Relaxed surfaces of Cs2BeI4 (Pnma)

Miller indices refer to the conventional cell with roughly a = 10.6 Å, b = 8.1 Å, c = 14.1 Å. A slab's termination, or an adsorbate's site, needn't be the most stable one. Unless it was free, the lattice is the bulk crystal's, which may come from another functional.

A (001) slab (4 Be, 8 Cs and 16 I atoms), relaxed in r2SCAN+rVV10:
28
Lattice="8.008 0 0 0 10.7422 0 0 0 27.9427" pbc="T T F"
Cs 2.002 4.996 8.161
I 4.028 1.819 8.322
I 7.984 1.819 8.322
I 6.006 5.232 9.03
I 2.002 8.622 9.24
Be 6.006 2.768 9.284
Cs 6.006 9.419 9.43
Be 2.002 7.946 11.558
I 6.006 2.102 11.664
Cs 2.002 1.523 11.884
I 2.002 5.535 11.912
I 0.057 8.879 12.659
I 3.947 8.879 12.659
Cs 6.006 5.658 12.831
Cs 6.006 0.287 15.112
I 0.057 3.508 15.283
I 3.947 3.508 15.283
I 2.002 0.164 16.031
Cs 2.002 6.894 16.058
I 6.006 7.473 16.279
Be 2.002 2.575 16.385
Cs 6.006 4.048 18.513
I 2.002 3.251 18.702
Be 6.006 8.139 18.659
I 6.006 10.603 18.912
I 4.028 7.19 19.621
I 7.984 7.19 19.621
Cs 2.002 10.367 19.781

A (001) slab (4 Be, 8 Cs and 16 I atoms), relaxed in r2SCAN+rVV10:
28
Lattice="8.008 0 0 0 10.7422 0 0 0 28.1012" pbc="T T F"
I 6.006 2.139 8.275
I 2.002 5.633 8.675
Be 2.002 7.939 8.768
Cs 2.002 1.76 8.926
I 0.02 9.065 8.886
I 3.984 9.065 8.886
Cs 6.006 5.664 9.252
Cs 6.006 0.418 11.589
I 0.039 3.636 12.071
I 3.965 3.636 12.071
I 2.002 0.24 12.65
Cs 2.002 6.95 12.693
I 6.006 7.557 12.658
Be 2.002 2.656 13.079
Be 6.006 8.086 15.022
I 2.002 3.185 15.443
Cs 6.006 3.792 15.408
I 6.006 10.502 15.451
I 4.043 7.106 16.03
I 7.969 7.106 16.03
Cs 2.002 10.325 16.512
Cs 2.002 5.078 18.849
I 4.024 1.678 19.215
I 7.988 1.678 19.215
Cs 6.006 8.983 19.175
Be 6.006 2.803 19.334
I 6.006 5.109 19.426
I 2.002 8.603 19.827

A (010) slab (8 Be, 16 Cs and 32 I atoms), relaxed in r2SCAN+rVV10 with the first 24 atoms held:
56
Lattice="10.7422 0 0 0 13.8983 0 0 0 32.3499" pbc="T T F"
Be 8.023 1.089 14.173
Cs 1.596 1.514 14.173
I 5.607 1.472 14.173
Cs 6.967 5.435 14.173
I 0.236 5.477 14.173
Be 2.652 5.861 14.173
I 3.248 8.202 14.173
Cs 10.402 9.256 14.173
Cs 5.031 11.592 14.173
I 8.619 12.645 14.173
I 8.966 2.087 16.152
I 3.595 4.862 16.152
I 7.148 9.036 16.198
I 1.776 11.811 16.198
I 2.123 1.253 18.177
Cs 5.711 2.307 18.177
Cs 0.34 4.642 18.177
I 7.494 5.696 18.177
Be 8.091 8.038 18.177
I 10.506 8.421 18.177
Cs 3.775 8.463 18.177
I 5.135 12.426 18.177
Cs 9.147 12.384 18.177
Be 2.72 12.81 18.177
I 7.291 9.173 8.247
I 1.92 11.674 8.247
I 2.089 1.28 10.11
I 7.46 5.669 10.11
Be 8.113 8.023 10.137
Be 2.742 12.824 10.137
Cs 3.829 8.885 10.223
Cs 9.2 11.962 10.223
Cs 5.647 2.366 10.313
Cs 0.276 4.583 10.313
I 10.556 8.267 10.374
I 5.185 12.581 10.374
I 8.955 2.014 12.127
I 3.584 4.935 12.127
I 7.146 8.952 12.192
I 1.775 11.895 12.192
I 8.968 2.003 20.158
I 3.596 4.946 20.158
I 7.158 8.963 20.223
I 1.787 11.884 20.223
I 5.557 1.317 21.976
I 0.186 5.632 21.976
Cs 10.466 9.315 22.037
Cs 5.095 11.532 22.037
Cs 1.542 1.936 22.127
Cs 6.913 5.013 22.127
Be 8 1.074 22.213
Be 2.629 5.875 22.213
I 3.282 8.229 22.24
I 8.653 12.619 22.24
I 8.822 2.224 24.103
I 3.451 4.725 24.103

A (101) slab (8 Be, 16 Cs and 32 I atoms), relaxed in r2SCAN+rVV10:
56
Lattice="8.008 0 0 0 17.5658 0 0 0 34.0518" pbc="T T F"
I 4.026 13.936 8.705
I 7.986 13.936 8.705
Cs 6.006 17.364 8.653
I 6.006 4.234 9.345
Be 6.006 13.565 10.005
Cs 2.002 11.022 10.942
I 6.006 11.285 10.88
Be 6.006 2.933 11.331
Cs 2.002 15.859 11.327
I 4.051 1.484 11.392
I 7.961 1.484 11.392
Cs 6.006 7.416 11.461
I 2.002 6.97 11.887
I 6.006 15.184 11.88
I 6.006 4.232 13.425
Cs 2.002 3.565 13.751
I 2.002 13.235 14.002
Be 2.002 8.046 14.074
I 0.006 9.382 14.245
I 3.998 9.382 14.245
Cs 6.006 12.593 14.548
I 2.002 17.24 14.803
Cs 6.006 0.202 14.899
Be 2.002 15.006 15.707
I 2.002 6.563 15.989
Cs 6.006 6.662 16.655
I 4.018 2.846 17.031
I 7.994 2.846 17.031
I 0.014 14.72 17.02
I 3.99 14.72 17.02
Cs 2.002 10.904 17.397
I 6.006 11.003 18.063
Be 6.006 2.56 18.345
I 6.006 0.325 19.249
Cs 2.002 17.363 19.152
Cs 2.002 4.973 19.503
I 4.01 8.184 19.807
I 8.002 8.184 19.807
I 6.006 4.33 20.05
Be 6.006 9.52 19.977
Cs 6.006 14.001 20.3
I 2.002 13.334 20.627
I 2.002 2.382 22.172
I 6.006 10.596 22.165
Cs 2.002 10.15 22.591
Cs 6.006 1.707 22.725
Be 2.002 14.633 22.721
I 0.047 16.082 22.66
I 3.957 16.082 22.66
Cs 6.006 6.544 23.11
I 2.002 6.281 23.171
Be 2.002 4.001 24.047
I 2.002 13.331 24.707
I 0.022 3.63 25.347
I 3.982 3.63 25.347
Cs 2.002 0.201 25.398

A (111) slab (8 Be, 16 Cs and 32 I atoms), relaxed in r2SCAN+rVV10 with the first 16 atoms held:
56
Lattice="13.3986 0 0 4.7861 15.3096 0 0 0 27.9497" pbc="T T F"
I 15.766 14.036 11.891
I 14.861 10.252 12.119
Cs 5.349 10.592 12.749
I 6.704 14.497 12.883
I 10.58 13.762 13.007
Cs 15.347 6.721 13.669
Cs 4.703 2.391 13.931
I 5.769 6.386 13.869
Cs 9.655 5.686 14.018
I 8.59 1.691 14.08
Cs 12.41 1.357 14.28
I 8.565 9.625 14.943
I 12.441 8.89 15.067
Cs 13.796 12.795 15.201
I 4.283 13.135 15.831
I 3.379 9.351 16.058
I 13.619 4.621 8.084
Cs 3.831 3.968 8.697
Cs 14.522 8.581 8.727
I 3.746 11.576 9.128
I 13.224 12.281 9.216
Cs 5.156 15.305 9.583
I 4.272 0.525 9.964
I 8.092 12.054 10.2
Be 13.012 4.391 10.423
I 4.205 7.231 10.4
Cs 8.026 0.542 10.504
Be 15.263 12.067 10.529
I 11.185 2.856 10.729
I 6.785 4.116 10.882
I 8.057 7.845 10.987
I 12.41 6.58 11.291
Be 6.249 6.404 11.493
Be 8.641 13.958 11.497
I 1.502 3.447 11.715
Cs 10.938 10.178 11.768
I 12.856 4.63 16.235
Cs 8.207 13.209 16.182
Be 8.11 1.673 16.457
Be 10.504 9.429 16.453
I 1.948 1.498 16.658
I 6.301 0.233 16.963
I 7.573 3.961 17.067
I 3.173 5.221 17.221
Cs 6.333 7.535 17.446
Be 3.881 11.32 17.421
I 10.154 0.846 17.55
Be 1.347 3.686 17.527
I 11.053 11.333 17.749
I 10.086 7.552 17.985
Cs 13.988 8.082 18.367
I 5.92 11.106 18.733
I 15.398 11.811 18.822
Cs 18.021 14.805 19.223
Cs 10.527 4.109 19.253
I 14.138 3.456 19.866

A (102) slab (8 Be, 16 Cs and 32 I atoms), relaxed in r2SCAN+rVV10 with the first 20 atoms held:
56
Lattice="8.008 0 0 0 25.588 0 0 0 27.8475" pbc="T T F"
I 0.023 13.943 11.794
I 3.981 13.943 11.794
Cs 2.002 22.046 11.802
I 6.006 2.777 12.114
I 6.006 21.68 12.56
Cs 2.002 2.236 12.759
Cs 2.002 17.086 13.144
I 6.006 17.67 13.212
Cs 2.002 10.446 13.519
I 2.002 5.821 13.823
I 6.006 10.748 14.025
Cs 6.006 6.122 14.328
I 2.002 24.486 14.636
Cs 6.006 25.071 14.703
Cs 6.006 14.332 15.089
I 2.002 20.477 15.288
I 2.002 13.792 15.733
Cs 6.006 20.111 16.045
I 4.027 2.625 16.054
I 7.985 2.625 16.054
I 6.006 1.503 8.196
I 2.002 15.493 8.748
Cs 6.006 22.742 8.891
Cs 6.006 5.176 9.257
I 2.002 11.488 9.448
Cs 6.006 16.069 9.384
I 2.002 4.724 9.898
I 4.049 19.308 10.122
I 7.963 19.308 10.122
Cs 6.006 11.012 10.236
Be 2.002 13.706 10.357
Be 6.006 0.92 10.499
I 4.045 25.144 10.99
I 7.967 25.144 10.99
I 0 7.877 11.206
I 4.004 7.877 11.206
Be 2.002 6.553 11.472
Be 6.006 19.461 11.545
Be 2.002 22.696 16.303
Be 6.006 10.016 16.376
I 0 8.692 16.642
I 4.004 8.692 16.642
I 0.041 17.013 16.858
I 3.963 17.013 16.858
Be 2.002 15.649 17.349
Be 6.006 2.863 17.49
Cs 2.002 5.556 17.612
I 0.045 22.848 17.725
I 3.959 22.848 17.725
I 6.006 11.844 17.949
I 6.006 5.08 18.4
Cs 2.002 0.499 18.464
Cs 2.002 11.392 18.59
Cs 2.002 19.415 18.956
I 6.006 1.075 19.1
I 2.002 15.066 19.651

A (112) slab (12 Be, 24 Cs and 48 I atoms), relaxed in r2SCAN+rVV10 with the first 40 atoms held:
84
Lattice="13.3986 0 0 -3.8264 18.9221 0 0 0 31.9747" pbc="T T F"
Be -0.449 18.109 12.906
I -2.388 16.681 12.98
I 6.674 17.773 13.026
I 5.793 11.727 13.346
I 1.918 12.464 13.454
I 8.085 2.075 13.553
I 1.487 16.847 13.706
I 7.654 6.458 13.805
I 3.779 7.195 13.913
I 2.899 1.149 14.233
I 11.961 2.241 14.279
Be 10.022 0.813 14.353
I 11.991 6.59 14.89
Cs 9.01 10.131 15.135
Be 5.715 6.497 15.234
I 8.59 14.478 15.365
Cs 4.703 15.189 15.438
Cs -0.989 14.098 15.452
Cs 1.469 4.361 15.75
I -0.503 10.261 15.839
I 5.289 4.304 16.136
Cs 3.317 10.204 16.225
Cs 5.775 0.467 16.523
Cs 9.655 18.298 16.536
I 9.595 0.087 16.61
Be -0.929 8.068 16.741
Cs 9.175 4.434 16.839
I 6.194 7.975 17.085
Be 8.163 13.752 17.621
I 6.224 12.324 17.695
I 1.887 13.417 17.742
I 1.007 7.37 18.062
I 10.53 8.107 18.17
I -0.527 16.64 18.269
I 10.1 12.491 18.422
I 2.868 2.101 18.521
I 12.391 2.838 18.629
I 7.685 15.714 18.949
I 3.348 16.806 18.995
Be 1.409 15.379 19.069
I 6.223 1.99 8.238
Be 8.041 3.154 8.955
I -0.837 10.937 9.17
I 10.069 2.061 9.303
I 8.607 11.543 9.281
I 7.773 5.377 9.493
I 3.396 10.836 10.196
Be 10.578 10.875 10.477
Cs 0.276 14.325 10.612
I -0.059 18.731 10.604
Cs 3.706 18.358 10.797
Cs 6.457 8.8 10.914
I 4.215 14.605 11.074
Cs 0.191 1.052 11.158
I 10.216 8.675 11.491
Cs 7.965 14.407 11.569
I 1.114 4.662 11.683
Cs 10.706 4.91 11.829
Cs 4.837 3.831 11.999
Be 3.85 12.347 11.967
Cs 0.585 8.861 12.163
I -2.468 12.351 12.459
I 7.254 2.215 19.516
Cs 4.202 5.704 19.812
Be 0.936 2.218 20.008
Cs -0.051 10.734 19.976
Cs 7.479 9.655 20.146
I 3.673 9.903 20.292
Cs 10.22 0.158 20.405
I 7.968 5.89 20.484
Cs 4.596 13.513 20.817
I -3.255 18.882 20.901
Cs 11.728 5.765 21.06
Cs -2.746 15.129 21.178
Cs 4.51 0.24 21.363
I 1.019 14.756 21.371
Be 7.606 3.69 21.497
I 1.39 3.729 21.778
I 10.411 9.188 22.481
I 9.578 3.022 22.694
I 8.116 12.504 22.672
I 5.623 3.629 22.805
Be 10.144 11.412 23.02
I -1.437 12.575 23.737

A (201) slab (12 Be, 24 Cs and 48 I atoms), relaxed in r2SCAN+rVV10 with the first 44 atoms held:
84
Lattice="8.008 0 0 0 29.8001 0 0 0 32.2582" pbc="T T F"
Cs 2.002 0.093 12.476
I 6.006 6.48 12.648
I 0.023 10.377 12.719
I 3.981 10.377 12.719
I 6.006 29.152 12.873
Be 2.002 21.417 13.2
I 4.027 3.24 13.528
I 7.985 3.24 13.528
I 0.023 22.688 13.72
I 3.981 22.688 13.72
Be 6.006 4.511 14.048
I 2.002 26.576 14.375
I 4.027 15.551 14.529
I 7.985 15.551 14.529
I 2.002 19.448 14.601
Cs 6.006 25.835 14.773
Cs 6.006 19.394 15.187
Cs 6.006 8.756 15.615
Cs 2.002 12.127 15.658
I 2.002 7.94 15.819
Be 6.006 14.96 15.768
I 6.006 12.56 16.056
I 2.002 0.404 16.202
I 6.006 5.024 16.44
Be 2.002 27.804 16.49
Cs 6.006 0.837 16.6
Cs 2.002 4.208 16.644
Cs 2.002 23.37 17.072
Cs 2.002 16.929 17.486
I 6.006 23.316 17.658
I 0.023 27.213 17.729
I 3.981 27.213 17.729
I 6.006 16.188 17.883
Be 2.002 8.453 18.21
I 4.027 20.076 18.538
I 7.985 20.076 18.538
I 0.023 9.724 18.73
I 3.981 9.724 18.73
Be 6.006 21.347 19.058
I 2.002 13.612 19.385
I 4.027 2.587 19.539
I 7.985 2.587 19.539
I 2.002 6.484 19.611
Cs 6.006 12.871 19.783
Be 2.002 4.445 8.925
I 4.006 5.563 8.912
I 8.006 5.563 8.912
I 2.002 2.168 9.128
I 2.002 9.62 9.402
I 4.025 28.392 9.552
I 7.987 28.392 9.552
Cs 6.006 8.873 9.705
Cs 6.006 2.215 10.11
Cs 6.006 21.432 10.713
Be 6.006 27.822 10.729
I 2.002 20.99 10.778
Cs 2.002 25.213 10.867
I 2.002 13.337 10.963
I 6.006 25.376 11.073
Be 2.002 10.945 11.404
I 6.006 17.785 11.363
Cs 2.002 17.187 11.581
Cs 6.006 13.696 11.89
Cs 2.002 6.703 12.188
Cs 6.006 6.261 20.07
Cs 2.002 29.068 20.368
Cs 6.006 25.577 20.677
Be 6.006 2.019 20.854
I 2.002 24.979 20.895
I 2.002 17.388 21.185
I 6.006 29.427 21.295
Cs 6.006 17.551 21.391
Be 2.002 14.942 21.529
Cs 2.002 21.332 21.545
I 6.006 21.774 21.48
Cs 2.002 10.749 22.149
Cs 2.002 4.091 22.553
I 0.021 14.372 22.706
I 3.983 14.372 22.706
I 6.006 3.344 22.856
I 6.006 10.796 23.13
I 0.002 7.401 23.346
I 4.002 7.401 23.346
Be 6.006 8.519 23.333

A (011) slab (8 Be, 16 Cs and 32 I atoms), relaxed in r2SCAN+rVV10 with the first 28 atoms held:
56
Lattice="10.7422 0 0 0 16.0403 0 0 0 29.0912" pbc="T T F"
I 8.966 3.819 12.098
I 0.236 7.744 12.076
Cs 6.967 7.708 12.055
I 7.148 11.839 12.098
Cs 9.147 15.728 12.055
I 5.135 15.764 12.076
Be 2.72 0.056 12.267
Be 2.652 8.076 12.267
I 2.123 2.085 13.437
I 3.248 10.105 13.437
I 3.595 6.223 13.484
I 1.776 14.244 13.484
Cs 5.711 2.998 13.963
Cs 10.402 11.018 13.963
Cs 0.34 5.022 15.129
Cs 5.031 13.042 15.129
I 8.966 1.797 15.607
I 7.148 9.817 15.607
I 7.494 5.935 15.655
I 8.619 13.955 15.655
Be 8.091 7.964 16.824
Be 8.023 15.984 16.824
Cs 1.596 0.312 17.036
I 5.607 0.276 17.015
I 3.595 4.202 16.993
Cs 3.775 8.333 17.036
I 10.506 8.296 17.015
I 1.776 12.222 16.993
Cs 5.202 0.895 8.399
Cs 0.169 8.916 8.399
I 8.736 1.872 8.736
I 8.978 5.789 8.66
I 7.377 9.892 8.736
I 7.135 13.809 8.66
Be 8.071 3.89 9.828
Be 8.043 11.911 9.828
I 1.825 0.163 10.011
I 3.546 8.183 10.011
I 5.631 4.184 10.103
I 10.482 12.204 10.103
Cs 1.587 4.372 10.361
Cs 3.784 12.392 10.361
Cs 6.958 3.648 18.73
Cs 9.155 11.668 18.73
I 0.26 3.837 18.989
I 5.111 11.857 18.989
I 7.196 7.857 19.08
I 8.917 15.877 19.08
Be 2.699 4.13 19.263
Be 2.672 12.15 19.263
I 3.607 2.231 20.431
I 3.365 6.148 20.356
I 1.764 10.251 20.431
I 2.006 14.168 20.356
Cs 10.573 7.125 20.692
Cs 5.54 15.145 20.692

A (110) slab (8 Be, 16 Cs and 32 I atoms), relaxed in r2SCAN+rVV10 with the first 22 atoms held:
56
Lattice="13.3986 0 0 0 13.8983 0 0 0 29.893" pbc="T T F"
I 10.53 9.036 12.78
I 3.804 11.811 12.816
Cs 7.623 11.592 13.138
I 1.007 8.421 13.2
I 8.085 1.472 13.483
Cs 1.469 4.642 13.544
I 11.961 2.087 13.903
I 5.289 4.862 13.866
Cs 9.175 5.435 14.295
I 2.899 1.253 14.61
Be 10.022 1.089 14.926
Be 3.377 12.81 14.967
I 10.5 12.645 15.283
Cs 4.223 8.463 15.598
I 8.11 9.036 16.027
I 1.438 11.811 15.99
Cs 11.93 9.256 16.349
I 5.313 12.426 16.41
I 12.391 5.477 16.693
Cs 5.775 2.307 16.755
I 9.595 2.087 17.076
I 2.868 4.862 17.113
I 7.494 1.179 8.397
I 6.376 11.303 9.127
Be 7.969 12.981 9.146
Cs 9.117 8.269 9.465
I 12.884 9.442 9.651
Cs 3.184 9.203 10.088
I 10.011 12.426 10.069
Cs 10.731 2.365 10.324
I 3.756 5.51 10.322
I 1.032 1.665 10.559
I 7.666 4.847 10.644
Cs 4.711 1.812 11.183
I 12.062 5.85 11.158
Be 5.707 5.841 11.679
Be 12.511 8.16 11.668
I 6.202 8.194 12.095
Cs 13.317 12.5 12.478
Cs 0.081 1.398 17.415
I 7.196 5.704 17.798
Be 0.887 5.738 18.225
Be 7.691 8.057 18.214
I 1.337 8.048 18.735
Cs 8.687 12.086 18.71
I 5.733 9.051 19.249
I 12.367 12.233 19.334
I 9.642 8.388 19.571
Cs 2.668 11.534 19.569
I 3.387 1.472 19.824
Cs 10.215 4.695 19.805
I 0.514 4.456 20.242
Cs 4.282 5.629 20.428
Be 5.43 0.917 20.747
I 7.023 2.595 20.766
I 5.904 12.72 21.496

A (102) slab (8 Be, 16 Cs and 32 I atoms), relaxed in r2SCAN+rVV10 with the first 22 atoms held:
56
Lattice="8.008 0 0 0 25.588 0 0 0 28.8587" pbc="T T F"
Be 6.006 19.443 12.075
I 0.023 13.943 12.299
I 3.981 13.943 12.299
Cs 2.002 22.046 12.308
I 6.006 2.777 12.62
I 6.006 21.68 13.065
Cs 2.002 2.236 13.264
Cs 2.002 17.086 13.65
I 6.006 17.67 13.717
Cs 2.002 10.446 14.025
I 2.002 5.821 14.328
I 6.006 10.748 14.53
Cs 6.006 6.122 14.834
I 2.002 24.486 15.141
Cs 6.006 25.071 15.209
Cs 6.006 14.332 15.594
I 2.002 20.477 15.794
I 2.002 13.792 16.239
I 4.027 2.625 16.559
I 7.985 2.625 16.559
Cs 6.006 20.111 16.551
Be 2.002 22.713 16.784
Cs 2.002 1.326 8.629
I 6.006 1.863 8.608
I 2.002 15.305 9.152
Cs 6.006 5.357 9.894
Cs 6.006 16.144 9.872
I 2.002 11.377 10.052
I 2.002 4.786 10.368
Cs 6.006 11.122 10.706
I 4.009 19.176 10.755
I 8.003 19.176 10.755
Be 6.006 0.987 10.923
Be 2.002 13.656 10.863
I 4.048 25.246 11.264
I 7.964 25.246 11.264
I 0.003 7.923 11.758
I 4.001 7.923 11.758
Be 2.002 6.622 12.044
Be 6.006 9.946 16.815
I 4.007 8.645 17.1
I 8.005 8.645 17.1
I 0.044 16.911 17.595
I 3.96 16.911 17.595
Be 2.002 15.582 17.936
Be 6.006 2.912 17.996
I 0.005 22.98 18.104
I 3.999 22.98 18.104
Cs 2.002 5.446 18.153
I 6.006 11.783 18.491
I 6.006 5.192 18.807
Cs 2.002 0.425 18.987
Cs 2.002 11.212 18.965
I 6.006 1.263 19.706
Cs 6.006 15.243 20.23
I 2.002 14.705 20.251

A (110) slab (8 Be, 16 Cs and 32 I atoms), relaxed in r2SCAN+rVV10 with the first 28 atoms held:
56
Lattice="13.3986 0 0 0 13.8983 0 0 0 31.128" pbc="T T F"
I 8.085 1.472 12.495
Cs 1.469 4.642 12.557
I 11.961 2.087 12.916
I 5.289 4.862 12.879
Cs 9.175 5.435 13.308
I 2.899 1.253 13.623
Be 10.022 1.089 13.939
Be 3.377 12.81 13.979
I 10.5 12.645 14.295
Cs 4.223 8.463 14.61
I 8.11 9.036 15.039
I 1.438 11.811 15.002
Cs 11.93 9.256 15.361
I 5.313 12.426 15.423
I 12.391 5.477 15.705
Cs 5.775 2.307 15.767
I 9.595 2.087 16.089
I 2.868 4.862 16.126
Cs 0.083 1.514 16.518
I 7.205 5.696 16.833
Be 0.929 5.861 17.149
Be 7.683 8.038 17.189
I 1.408 8.202 17.505
Cs 8.53 12.384 17.82
I 5.744 9.036 18.212
I 12.416 11.811 18.249
I 9.62 8.421 18.633
Cs 2.837 11.592 18.571
Cs 9.254 7.711 8.554
I 12.788 9.602 8.723
Cs 3.054 9.017 9.228
I 3.693 5.41 9.337
I 7.607 4.628 9.662
I 12.084 5.931 10.24
Be 5.701 5.678 10.64
Be 12.458 8.241 10.743
I 6.257 8.153 10.917
Cs 13.25 12.46 11.654
I 10.478 9.174 11.805
I 3.748 11.761 11.793
I 0.922 8.5 12.301
Cs 7.478 11.657 12.316
I 3.384 1.551 18.827
Cs 10.227 4.708 18.812
I 7.227 2.225 19.323
I 0.558 4.812 19.335
Cs 4.454 5.511 19.474
I 11.448 1.204 20.211
Be 5.247 1.292 20.385
Be 12.004 12.627 20.488
I 5.621 12.88 20.888
I 10.098 11.577 21.466
I 0.613 12.359 21.791
Cs 1.252 2.068 21.9
I 4.917 2.653 22.405
Cs 8.451 0.762 22.574

A (100) slab (4 Be, 8 Cs and 16 I atoms), relaxed in r2SCAN+rVV10 with the first 10 atoms held:
28
Lattice="8.008 0 0 0 13.8983 0 0 0 27.1903" pbc="T T F"
Cs 2.002 8.463 12.505
I 4.027 4.862 12.686
I 7.985 4.862 12.686
I 6.006 8.202 13.033
Be 6.006 5.861 13.629
Be 2.002 12.81 13.561
I 2.002 1.253 14.158
I 0.023 11.811 14.504
I 3.981 11.811 14.504
Cs 6.006 1.514 14.685
I 2.002 5.161 8.126
Be 2.002 7.401 8.71
I 0.017 8.485 9.075
I 3.987 8.485 9.075
Cs 6.006 5.156 9.45
I 6.006 1.454 10.615
Cs 2.002 2.14 10.589
Cs 6.006 11.628 11.117
I 2.002 12.306 11.173
I 6.006 5.357 16.017
Cs 2.002 4.678 16.073
I 2.002 8.404 16.576
Cs 6.006 9.089 16.602
Cs 2.002 12.105 17.741
I 4.021 1.536 18.116
I 7.991 1.536 18.116
Be 6.006 0.452 18.48
I 6.006 12.11 19.064

A (112) slab (12 Be, 24 Cs and 48 I atoms), relaxed in r2SCAN+rVV10 with the first 40 atoms held:
84
Lattice="13.3986 0 0 -3.8264 18.9221 0 0 0 31.7342" pbc="T T F"
Be -0.449 18.109 12.785
I -2.388 16.681 12.859
I 6.674 17.773 12.906
I 5.793 11.727 13.226
I 1.918 12.464 13.334
I 8.085 2.075 13.433
I 1.487 16.847 13.586
I 7.654 6.458 13.685
I 3.779 7.195 13.793
I 2.899 1.149 14.113
Be 10.022 0.813 14.233
I 11.961 2.241 14.159
I 11.991 6.59 14.77
Cs 9.01 10.131 15.015
Be 5.715 6.497 15.113
I 8.59 14.478 15.244
Cs -0.989 14.098 15.332
Cs 4.703 15.189 15.318
Cs 1.469 4.361 15.63
I -0.503 10.261 15.719
I 5.289 4.304 16.015
Cs 3.317 10.204 16.104
Cs 5.775 0.467 16.403
Cs 9.655 18.298 16.416
I 9.595 0.087 16.49
Be -0.929 8.068 16.621
Cs 9.175 4.434 16.719
I 6.194 7.975 16.964
Be 8.163 13.752 17.501
I 6.224 12.324 17.575
I 1.887 13.417 17.621
I 1.007 7.37 17.941
I 10.53 8.107 18.05
I -0.527 16.64 18.149
I 10.1 12.491 18.301
I 2.868 2.101 18.4
I 12.391 2.838 18.509
I 7.685 15.714 18.828
Be 1.409 15.379 18.949
I 3.348 16.806 18.875
I 2.147 3.081 8.481
I -0.53 6.135 8.715
I -1.007 10.893 8.897
I 8.476 11.56 9.171
Be 1.48 5.133 9.497
I 3.359 6.68 9.496
I 3.366 11.079 9.985
Be 10.482 10.88 10.305
Cs 0.383 14.109 10.346
I 0.008 18.703 10.475
Cs 6.26 8.809 10.774
Cs 3.654 18.332 10.81
Cs 0.309 1.008 11.021
I 4.268 14.72 11.082
I 10.087 8.712 11.374
Cs 8.004 14.401 11.459
Cs 10.646 5.014 11.619
Cs 0.632 8.703 11.62
Cs 4.653 3.899 11.855
I 0.991 4.609 11.932
Be 3.854 12.417 11.865
I -2.435 12.352 12.279
I 7.221 2.213 19.455
I 3.795 9.957 19.802
Be 0.932 2.148 19.869
Cs 0.133 10.666 19.879
Cs 4.155 5.862 20.114
Cs 7.539 9.552 20.115
Cs 10.18 0.164 20.275
I 8.097 5.853 20.36
Cs 4.477 13.558 20.713
I -3.309 18.767 20.653
Cs -2.694 15.156 20.925
Cs 11.925 5.756 20.96
I 0.952 14.784 21.259
Cs 4.403 0.456 21.388
Be 7.703 3.685 21.43
I 1.42 3.486 21.749
I 1.427 7.885 22.238
Be 3.306 9.432 22.237
I 9.709 3.006 22.563
I 5.793 3.672 22.837
I 5.316 8.43 23.019
I 2.639 11.484 23.253

A (101) slab (8 Be, 16 Cs and 32 I atoms), relaxed in r2SCAN+rVV10 with the first 28 atoms held:
56
Lattice="8.008 0 0 0 17.5658 0 0 0 33.1201" pbc="T T F"
I 6.006 4.189 13.024
I 2.002 13.261 13.397
Cs 2.002 3.465 13.452
Be 2.002 7.981 13.743
I 0.023 9.348 13.878
I 3.981 9.348 13.878
Cs 6.006 12.664 13.99
I 2.002 17.259 14.114
Cs 6.006 0.222 14.372
Be 2.002 15.041 15.074
I 2.002 6.493 15.647
Cs 6.006 6.609 16.223
I 0.023 14.828 16.431
I 3.981 14.828 16.431
I 4.027 2.737 16.689
I 7.985 2.737 16.689
Cs 2.002 10.957 16.897
I 6.006 11.073 17.473
Be 6.006 2.524 18.046
Cs 2.002 17.344 18.749
I 6.006 0.307 19.006
Cs 2.002 4.902 19.13
I 4.027 8.218 19.242
I 7.985 8.218 19.242
Be 6.006 9.585 19.377
I 6.006 4.305 19.723
Cs 6.006 14.1 19.668
I 2.002 13.377 20.096
I 4.016 13.636 8.203
I 7.996 13.636 8.203
Cs 2.002 4.068 8.722
I 6.006 4.589 8.938
Be 6.006 13.485 9.479
Cs 2.002 11.095 10.315
I 6.006 11.191 10.523
Cs 2.002 15.884 10.499
I 4.049 1.658 10.754
I 7.963 1.658 10.754
Be 6.006 3.039 10.84
Cs 6.006 7.541 11.245
I 6.006 15.204 11.277
I 2.002 6.847 11.518
I 6.006 10.718 21.602
I 2.002 2.362 21.843
Cs 2.002 10.024 21.875
Be 2.002 14.527 22.28
I 0.045 15.908 22.366
I 3.959 15.908 22.366
Cs 6.006 1.681 22.621
I 2.002 6.375 22.597
Cs 6.006 6.471 22.805
Be 2.002 4.081 23.641
I 2.002 12.977 24.182
Cs 6.006 13.497 24.398
I 0.012 3.929 24.918
I 3.992 3.929 24.918

A (011) slab (8 Be, 16 Cs and 32 I atoms), relaxed in r2SCAN+rVV10 with the first 28 atoms held:
56
Lattice="10.7422 0 0 0 16.0403 0 0 0 32.301" pbc="T T F"
Cs 0.34 5.022 13.264
Cs 5.031 13.042 13.264
I 8.966 1.797 13.743
I 7.148 9.817 13.743
I 7.494 5.935 13.79
I 8.619 13.955 13.79
Be 8.091 7.964 14.959
Be 8.023 15.984 14.959
I 3.595 4.202 15.129
I 1.776 12.222 15.129
Cs 1.596 0.312 15.172
I 5.607 0.276 15.151
Cs 3.775 8.333 15.172
I 10.506 8.296 15.151
Cs 6.967 3.71 17.129
Cs 9.147 11.73 17.129
I 0.236 3.746 17.15
I 7.148 7.841 17.172
I 5.135 11.766 17.15
I 8.966 15.861 17.172
Be 2.652 4.079 17.342
Be 2.72 12.099 17.342
I 3.248 6.108 18.511
I 2.123 14.128 18.511
I 3.595 2.226 18.558
I 1.776 10.246 18.558
Cs 10.402 7.02 19.037
Cs 5.711 15.041 19.037
I 3.485 7.95 8.185
I 1.886 15.97 8.185
Be 2.607 7.955 10.358
Cs 6.582 8.015 10.356
Be 2.764 15.975 10.358
Cs 9.531 16.035 10.356
I 0.15 7.687 10.45
I 5.221 15.707 10.45
I 2.033 1.985 11.564
I 3.338 10.006 11.564
I 3.605 6.168 11.724
I 1.766 14.189 11.724
Cs 5.559 2.927 12.202
Cs 10.554 10.948 12.202
Cs 0.188 1.095 20.099
Cs 5.183 9.115 20.099
I 7.137 5.874 20.577
I 8.976 13.894 20.577
I 7.404 2.037 20.737
I 8.709 10.057 20.737
Cs 4.16 4.028 21.945
Be 8.135 4.088 21.943
I 10.592 4.356 21.851
Cs 1.211 12.048 21.945
Be 7.978 12.108 21.943
I 5.521 12.376 21.851
I 7.258 4.092 24.116
I 8.856 12.113 24.116
